Relaxed structures: Pm-3m YZn(110) on Fm-3m HfO2(110)

1 cell of YZn(110) on 1 of HfO2(110), with [001] along [1-10]; the film is strained by +0.3% and +0.3% in the plane and −0.1% along its normal. The learned potential PET-MAD placed the film on the substrate, for up to three pairs of terminations. DFT then relaxed up to 6 Å on each side of the interface, with the rest of the substrate held and the rest of the film rigid, and the same atoms of each slab alone.

The interface (11 Hf, 22 O, 5 Y and 5 Zn atoms), relaxed in r2SCAN+rVV10:
43
Lattice="3.5624 0 0 0 5.0379 0 0 0 44.8" pbc="T T F"
O 1.782 1.212 7.257
O 1.782 3.824 7.254
Hf 0.001 5.034 7.512
Hf 1.783 2.517 8.909
O 0.001 1.262 9.081
O 0.002 3.763 9.08
Hf 3.561 0 10.933
O 1.782 1.262 10.861
O 1.782 3.783 10.861
O 0 1.26 12.647
Hf 1.781 2.519 12.647
O 0 3.779 12.647
Hf 0 0 14.428
O 1.781 1.26 14.428
O 1.781 3.779 14.428
O 0 1.26 16.209
Hf 1.781 2.519 16.209
O 0 3.779 16.209
Hf 0 0 17.99
O 1.781 1.26 17.99
O 1.781 3.779 17.99
O 0 1.26 19.771
Hf 1.781 2.519 19.771
O 0 3.779 19.771
Hf 0 0.014 21.536
O 1.782 1.37 21.565
O 1.782 3.888 21.561
O 0 1.187 23.341
O 0 3.692 23.346
Hf 1.781 2.504 23.402
Hf 0 5.018 25.043
O 1.781 1.284 25.156
O 1.781 3.803 25.173
Y 1.781 2.506 27.07
Zn 0 0.034 27.887
Zn 0.001 2.321 29.762
Y 1.782 4.873 30.19
Y 1.782 2.385 32.618
Zn 0.001 4.904 32.618
Y 1.785 4.901 35.105
Zn 0.004 2.385 35.153
Zn 3.561 4.898 37.543
Y 1.779 2.38 37.593

The slab of Fm-3m HfO2(110) alone (11 Hf and 22 O atoms), relaxed in r2SCAN+rVV10:
33
Lattice="3.5624 0 0 0 5.0379 0 0 0 32" pbc="T T F"
O 1.782 1.212 6.966
O 1.782 3.824 6.963
Hf 0.001 5.034 7.221
Hf 1.783 2.517 8.618
O 0.001 1.262 8.79
O 0.002 3.763 8.789
Hf 3.561 0 10.642
O 1.782 1.262 10.57
O 1.782 3.783 10.57
O 0 1.26 12.355
Hf 1.781 2.519 12.355
O 0 3.779 12.355
Hf 0 0 14.137
O 1.781 1.26 14.137
O 1.781 3.779 14.137
O 0 1.26 15.918
Hf 1.781 2.519 15.918
O 0 3.779 15.918
Hf 0 0 17.699
O 1.781 1.26 17.699
O 1.781 3.779 17.699
O 0 1.26 19.48
Hf 1.781 2.519 19.48
O 0 3.779 19.48
Hf 0 0.029 21.168
O 1.781 4.051 21.2
O 1.781 1.521 21.337
O 0 0.814 23.121
O 0 3.3 23.154
Hf 1.781 2.146 23.394
Hf 0 4.612 24.691
O 1.781 0.851 24.957
O 1.781 3.48 25.016

The strained slab of Pm-3m YZn(110) alone (5 Y and 5 Zn atoms), relaxed in r2SCAN+rVV10:
10
Lattice="3.5624 0 0 0 5.0379 0 0 0 23.04" pbc="T T F"
Y 1.787 2.34 6.538
Zn 0.006 4.858 6.602
Zn 0.004 2.333 8.982
Y 1.78 4.857 9.046
Y 1.787 2.343 11.528
Zn 0.006 4.862 11.528
Y 1.79 4.859 14.014
Zn 0.009 2.342 14.062
Y 1.784 2.338 16.502
Zn 0.004 4.856 16.452
